Relaxed surfaces of O2Ti (Fm-3m)

Miller indices refer to the conventional cell with roughly a = 4.8 Å. A slab's termination, or an adsorbate's site, needn't be the most stable one. Unless it was free, the lattice is the bulk crystal's, which may come from another functional.

A (311) slab (40 O and 20 Ti atoms), relaxed in r2SCAN with the first 26 atoms held:
60
Lattice="5.871 0 0 1.957 6.4906 0 0 0 29.1533" pbc="T T F"
O 5.871 1.77 11.686
O 6.849 5.015 11.686
Ti 3.914 2.36 12.047
Ti 4.892 5.606 12.047
O 1.957 2.95 12.409
O 2.935 6.196 12.409
O 2.935 0.885 13.131
O 3.914 4.13 13.131
Ti 0.978 1.475 13.493
Ti 1.957 4.72 13.493
O 4.892 2.065 13.854
O 5.871 5.31 13.854
O 0 0 14.577
O 0.978 3.245 14.577
Ti 3.914 0.59 14.938
Ti 4.892 3.835 14.938
O 1.957 1.18 15.299
O 2.935 4.425 15.299
O 3.914 2.36 16.022
O 4.892 5.606 16.022
Ti 1.957 2.95 16.383
Ti 2.935 6.196 16.383
O 4.892 0.295 16.745
O 5.871 3.54 16.745
O 0.978 1.475 17.467
O 1.957 4.72 17.467
O 5.456 0.288 6.674
O 6.27 3.488 7.009
O 2.973 4.572 7.471
Ti 7.03 5.101 7.5
Ti 5.589 1.845 7.573
O 5.368 6.045 8.153
O 3.96 2.213 8.272
O 0.674 1.309 9.083
Ti 3.396 4.104 9.135
Ti 2.749 0.806 9.182
O 1.498 4.85 9.379
O 2.517 2.704 10.106
O 3.685 5.823 10.158
O 4.848 3.72 10.61
O 3.891 0.61 10.706
Ti 5.856 0 10.754
Ti 6.728 3.318 10.812
Ti 6.037 5.242 17.658
O 1.655 0.389 18.063
Ti 4.693 1.831 18.13
O 4.475 4.665 18.591
O 2.967 2.481 18.902
O 4.169 0.19 18.994
O 5.664 2.19 19.533
Ti 3.151 4.31 19.687
O 6.944 4.495 19.733
Ti 2.14 1.227 20.309
O 2.89 6.195 20.518
Ti 6.882 6.203 20.762
Ti 5.953 3.526 21.026
O 4.086 3.744 21.086
O 3.558 0.89 21.296
O 1.326 2.272 21.529
O 6.421 5.009 22.028

A (110) slab (36 O and 18 Ti atoms), relaxed in r2SCAN with the first 24 atoms held:
54
Lattice="3.3896 0 0 0 9.5872 0 0 0 29.9532" pbc="T T F"
O 0 1.198 12.434
Ti 1.695 2.397 12.434
O 0 3.595 12.434
O 0 5.992 12.434
Ti 1.695 7.19 12.434
O 0 8.389 12.434
Ti 0 0 14.129
O 1.695 1.198 14.129
O 1.695 3.595 14.129
Ti 0 4.794 14.129
O 1.695 5.992 14.129
O 1.695 8.389 14.129
O 0 1.198 15.824
Ti 1.695 2.397 15.824
O 0 3.595 15.824
O 0 5.992 15.824
Ti 1.695 7.19 15.824
O 0 8.389 15.824
Ti 0 0 17.519
O 1.695 1.198 17.519
O 1.695 3.595 17.519
Ti 0 4.794 17.519
O 1.695 5.992 17.519
O 1.695 8.389 17.519
O 1.695 0.827 7.297
O 1.695 7.98 7.291
Ti 0 9.291 7.589
O 0 3.366 8.658
O 0 5.992 8.655
Ti 1.695 6.9 8.905
O 0 1.075 9.012
Ti 1.695 1.987 8.969
O 0 8.34 9.104
Ti 0 4.427 10.126
O 1.695 5.295 10.228
O 1.695 0.55 10.576
O 1.695 2.959 10.58
O 1.695 7.716 10.681
Ti 0 9.324 10.81
Ti 1.695 7.453 19.143
O 0 9.061 19.272
O 0 4.231 19.373
O 0 6.64 19.377
O 0 1.896 19.725
Ti 1.695 2.764 19.828
O 1.695 8.438 20.849
O 1.695 6.115 20.941
Ti 0 0.29 21.048
Ti 0 5.203 20.984
O 1.695 1.199 21.299
O 1.695 3.824 21.295
Ti 1.695 7.487 22.364
O 0 6.364 22.656
O 0 8.798 22.662

A (311) slab (20 O and 10 Ti atoms), relaxed in r2SCAN with the first 12 atoms held:
30
Lattice="3.3896 0 0 -1.6948 5.621 0 0 0 28.792" pbc="T T F"
Ti 1.695 3.577 11.686
O 1.695 1.533 12.047
O 0 3.066 12.77
Ti 0 1.022 13.131
O 1.695 4.599 13.493
O 1.695 0.511 14.215
Ti 0 4.088 14.577
O 0 2.044 14.938
O 1.695 3.577 15.661
Ti 1.695 1.533 16.022
O 0 5.11 16.383
O 0 1.022 17.106
O 0 1.743 7.219
O 1.695 3.707 7.689
Ti 0 0.059 7.796
O 0 5.293 8.405
Ti 0 3.091 8.484
O 1.695 2.059 9.528
Ti 1.695 0.421 10.347
O 0 3.841 10.439
O 1.695 5.578 11.237
Ti 1.695 4.395 17.464
O 1.695 2.632 17.826
O 0 0.517 18.396
O 0 4.203 18.893
Ti 0 2.336 19.707
O 1.695 1.547 20.126
Ti 0 5.106 20.627
O 0 3.337 21.177
O 1.695 5.504 21.188

A (210) slab (20 O and 10 Ti atoms), relaxed in r2SCAN with the first 10 atoms held:
30
Lattice="4.7936 0 0 -2.3968 5.3594 0 0 0 25.4188" pbc="T T F"
Ti 0 4.288 11.102
O -1.198 2.68 11.638
O 1.198 2.68 11.638
Ti 0 1.072 12.173
O -1.198 4.823 12.709
O 1.198 4.823 12.709
Ti 2.397 3.216 13.245
O 1.198 1.608 13.781
O 3.595 1.608 13.781
Ti 2.397 0 14.317
O 1.649 4.691 7.412
Ti 0.775 3.295 8.231
O 1.5 1.488 8.34
O -0.824 1.88 8.675
Ti 0.06 0.266 8.858
O -0.424 4.235 9.245
O 1.971 3.662 9.572
Ti 2.478 1.883 10.062
O 3.637 0.419 10.546
O 1.184 0.559 10.631
O 1.213 3.728 14.788
O -1.24 3.868 14.873
Ti -0.081 2.405 15.356
O 0.426 0.626 15.847
O 2.82 0.052 16.174
Ti 2.337 4.021 16.561
O 3.221 2.408 16.743
O 0.897 2.799 17.079
Ti 1.621 0.993 17.188
O -1.649 4.956 18.007

A (331) slab (20 O and 10 Ti atoms), relaxed in r2SCAN with the first 12 atoms held:
30
Lattice="3.3896 0 0 1.6948 7.3875 0 0 0 25.1474" pbc="T T F"
O 1.695 1.944 10.649
Ti 3.39 0.778 10.924
O 3.39 6.999 11.199
O 3.39 4.666 11.749
Ti 1.695 3.499 12.024
O 3.39 2.333 12.299
O 0 0 12.849
Ti 3.39 6.221 13.124
O 1.695 5.055 13.399
O 1.695 2.722 13.948
Ti 3.39 1.555 14.223
O 1.695 0.389 14.498
O 1.695 1.338 7.314
O 3.39 6.336 7.647
Ti 3.39 0.169 7.797
O 3.39 3.747 8.203
Ti 1.695 2.674 8.784
O 3.39 1.548 9.066
Ti 3.39 5.301 9.287
O 1.695 6.594 9.385
O 1.695 4.307 9.865
O 3.39 5.413 15.283
O 3.39 3.126 15.763
Ti 1.695 4.419 15.86
O 3.39 0.785 16.081
Ti 3.39 7.046 16.363
O 1.695 5.974 16.944
Ti 3.39 2.164 17.35
O 1.695 3.384 17.501
O 1.695 0.995 17.833
